Relaxed surfaces of Ba2YCoO5 (P21/c)

Miller indices refer to the conventional cell with roughly a = 7.9 Å, b = 6.1 Å, c = 14.5 Å, beta = 121.3°. A slab's termination, or an adsorbate's site, needn't be the most stable one. Unless it was free, the lattice is the bulk crystal's, which may come from another functional.

A (001) slab with H added as an adsorbate (8 Ba, 4 Co, 1 H, 20 O and 4 Y atoms, net moment 3 μB), relaxed in r2SCAN+U with the first 11 atoms held:
37
Lattice="6.1029 0 0 0 7.9126 0 0 0 27.5679" pbc="T T F"
O 5.496 5.784 6.966
O 1.719 0.137 7.561
O 1.712 3.595 7.795
Y 1.291 5.835 7.868
Ba 4.44 7.822 7.853
Ba 4.454 3.816 8.013
Co 1.509 1.812 8.262
O 5.91 1.79 9.138
O 3.241 5.895 9.238
O 2.865 1.748 9.651
O 0.276 5.885 9.781
Co 4.635 5.847 10.551
Ba 1.616 3.808 10.91
Y 4.643 1.809 11.034
O 4.541 4.099 11.095
Ba 1.643 7.77 11.132
O 4.498 7.427 11.441
O 0.34 1.868 12.249
O 3.406 1.929 12.848
O 1.486 4.316 13.559
Ba 4.716 3.991 13.893
O 1.426 7.63 14.013
Y 1.594 2.029 14.063
Ba 4.704 0.05 14.153
Co 1.58 5.865 14.498
O 3.327 5.848 15.26
O 5.941 2.216 15.438
O 0.175 5.705 15.808
O 2.79 2.05 15.993
Co 4.547 1.899 16.775
Ba 1.402 7.878 17.029
O 4.861 0.103 17.247
Ba 1.382 3.869 17.215
Y 4.346 5.941 17.157
O 4.822 3.733 17.879
O 2.477 5.909 18.119
H 4.443 3.61 18.753

A (001) slab with H added as an adsorbate (8 Ba, 4 Co, 1 H, 20 O and 4 Y atoms, net moment 3 μB), relaxed in r2SCAN+U with the first 11 atoms held:
37
Lattice="6.1029 0 0 0 7.9126 0 0 0 27.5679" pbc="T T F"
O 5.496 5.784 6.966
O 1.719 0.137 7.561
O 1.712 3.595 7.795
Y 1.291 5.835 7.868
Ba 4.44 7.822 7.853
Ba 4.454 3.816 8.013
Co 1.509 1.812 8.262
O 5.91 1.79 9.138
O 3.241 5.895 9.238
O 2.865 1.748 9.651
O 0.276 5.885 9.781
Co 4.636 5.841 10.557
Y 4.642 1.819 11.032
Ba 1.625 3.81 10.993
Ba 1.633 7.776 11.051
O 4.519 4.123 11.171
O 4.519 7.45 11.394
O 0.337 1.887 12.245
O 3.395 1.914 12.835
O 1.404 4.179 13.827
O 1.53 7.498 13.758
Ba 4.703 3.819 14.021
Y 1.589 1.871 14.069
Ba 4.664 7.805 14.064
Co 1.579 5.854 14.516
O 3.32 5.795 15.312
O 5.941 1.789 15.443
O 0.174 5.968 15.848
O 2.839 1.85 15.955
Co 4.568 2.033 16.804
Ba 1.41 3.886 17.124
Y 4.364 5.769 17.216
Ba 1.415 7.882 17.16
O 4.91 3.727 17.517
O 4.844 0.107 17.815
O 2.474 5.888 18.146
H 4.48 0.242 18.695

A (001) slab with H added as an adsorbate (8 Ba, 4 Co, 1 H, 20 O and 4 Y atoms, net moment 1 μB), relaxed in r2SCAN+U with the first 11 atoms held:
37
Lattice="6.1029 0 0 0 7.9126 0 0 0 27.5679" pbc="T T F"
O 5.496 5.784 6.966
O 1.719 0.137 7.561
O 1.712 3.595 7.795
Y 1.291 5.835 7.868
Ba 4.44 7.822 7.853
Ba 4.454 3.816 8.013
Co 1.509 1.812 8.262
O 5.91 1.79 9.138
O 3.241 5.895 9.238
O 2.865 1.748 9.651
O 0.276 5.885 9.781
Co 4.636 5.848 10.551
Ba 1.62 3.807 10.907
Y 4.642 1.807 11.031
O 4.539 4.098 11.087
Ba 1.643 7.771 11.14
O 4.498 7.422 11.455
O 0.342 1.874 12.241
O 3.397 1.94 12.838
O 1.489 4.339 13.564
Ba 4.702 4.014 13.878
O 1.424 7.646 14.022
Y 1.587 2.043 14.06
Ba 4.69 0.064 14.156
Co 1.582 5.883 14.509
O 3.326 5.861 15.289
O 5.915 2.237 15.41
O 0.184 5.725 15.833
O 2.81 2.06 15.966
Co 4.553 1.962 16.794
Ba 1.407 7.892 17.05
Ba 1.408 3.894 17.209
Y 4.363 5.973 17.189
O 4.881 0.123 17.319
O 4.848 3.721 17.936
O 2.483 5.913 18.138
H 4.502 3.623 18.83

A (001) slab with H added as an adsorbate (8 Ba, 4 Co, 1 H, 20 O and 4 Y atoms, net moment 1 μB), relaxed in r2SCAN+U with the first 11 atoms held:
37
Lattice="6.1029 0 0 0 7.9126 0 0 0 27.5679" pbc="T T F"
O 5.496 5.784 6.966
O 1.719 0.137 7.561
O 1.712 3.595 7.795
Y 1.291 5.835 7.868
Ba 4.44 7.822 7.853
Ba 4.454 3.816 8.013
Co 1.509 1.812 8.262
O 5.91 1.79 9.138
O 3.241 5.895 9.238
O 2.865 1.748 9.651
O 0.276 5.885 9.781
Co 4.635 5.843 10.564
Ba 1.611 3.827 10.92
Y 4.649 1.81 11.023
O 4.54 4.109 11.135
Ba 1.651 7.741 11.133
O 4.491 7.417 11.469
O 0.369 1.836 12.192
O 3.487 1.951 12.871
O 1.403 4.224 13.568
Y 1.62 2.024 13.965
Ba 4.71 3.977 13.96
O 1.53 7.718 14.011
Ba 4.665 0.02 14.15
Co 1.587 5.871 14.46
O 6.025 2.088 15.515
O 3.229 5.795 15.587
O 2.974 2.06 15.899
O 0.165 5.842 15.946
Ba 1.475 0.029 16.826
Co 4.63 2.021 16.862
Ba 1.47 3.908 17.02
Y 4.504 5.893 17.22
O 4.808 0.235 17.345
O 4.841 3.681 17.616
O 2.511 5.982 18.483
H 2.532 6.05 19.44

A (001) slab with H added as an adsorbate (8 Ba, 4 Co, 1 H, 20 O and 4 Y atoms, net moment 1 μB), relaxed in r2SCAN+U with the first 11 atoms held:
37
Lattice="6.1029 0 0 0 7.9126 0 0 0 27.5679" pbc="T T F"
O 5.496 5.784 6.966
O 1.719 0.137 7.561
O 1.712 3.595 7.795
Y 1.291 5.835 7.868
Ba 4.44 7.822 7.853
Ba 4.454 3.816 8.013
Co 1.509 1.812 8.262
O 5.91 1.79 9.138
O 3.241 5.895 9.238
O 2.865 1.748 9.651
O 0.276 5.885 9.781
Co 4.633 5.842 10.58
Ba 1.623 3.821 10.907
Y 4.647 1.811 11.047
Ba 1.647 7.761 11.076
O 4.522 4.112 11.157
O 4.494 7.425 11.46
O 0.38 1.869 12.186
O 3.439 1.922 12.863
O 1.485 4.271 13.636
O 1.503 7.581 13.914
Y 1.582 1.975 14.002
Ba 4.629 3.908 14.063
Ba 4.607 0.011 14.229
Co 1.536 5.863 14.469
O 5.973 2.033 15.411
O 3.125 5.803 15.555
O 0.124 5.814 15.794
O 2.859 1.979 15.89
Ba 1.371 0.021 16.946
Co 4.58 1.979 16.897
Ba 1.362 3.832 17.069
Y 4.437 5.86 17.242
O 4.891 0.079 17.4
O 4.911 3.779 17.63
O 2.428 5.933 18.455
H 2.462 5.957 19.413

A (001) slab (8 Ba, 4 Co, 20 O and 4 Y atoms), relaxed in r2SCAN+U with the first 11 atoms held:
36
Lattice="6.1029 0 0 0 7.9126 0 0 0 27.5679" pbc="T T F"
O 5.496 5.784 6.966
O 1.719 0.137 7.561
O 1.712 3.595 7.795
Y 1.291 5.835 7.868
Ba 4.44 7.822 7.853
Ba 4.454 3.816 8.013
Co 1.509 1.812 8.262
O 5.91 1.79 9.138
O 3.241 5.895 9.238
O 2.865 1.748 9.651
O 0.276 5.885 9.781
Co 4.635 5.844 10.561
Ba 1.622 3.814 10.924
Y 4.643 1.812 11.036
O 4.529 4.11 11.131
Ba 1.643 7.766 11.102
O 4.503 7.432 11.435
O 0.354 1.874 12.225
O 3.406 1.929 12.842
O 1.451 4.279 13.64
O 1.484 7.603 13.934
Y 1.59 1.987 14.032
Ba 4.693 3.946 13.968
Ba 4.668 7.898 14.144
Co 1.584 5.87 14.506
O 3.325 5.829 15.294
O 5.917 2.048 15.417
O 0.192 5.823 15.832
O 2.862 2.007 15.926
Co 4.56 1.988 16.807
Ba 1.404 7.898 17.058
Ba 1.391 3.894 17.208
Y 4.342 5.879 17.204
O 4.766 0.207 17.279
O 4.771 3.665 17.503
O 2.447 5.93 18.108
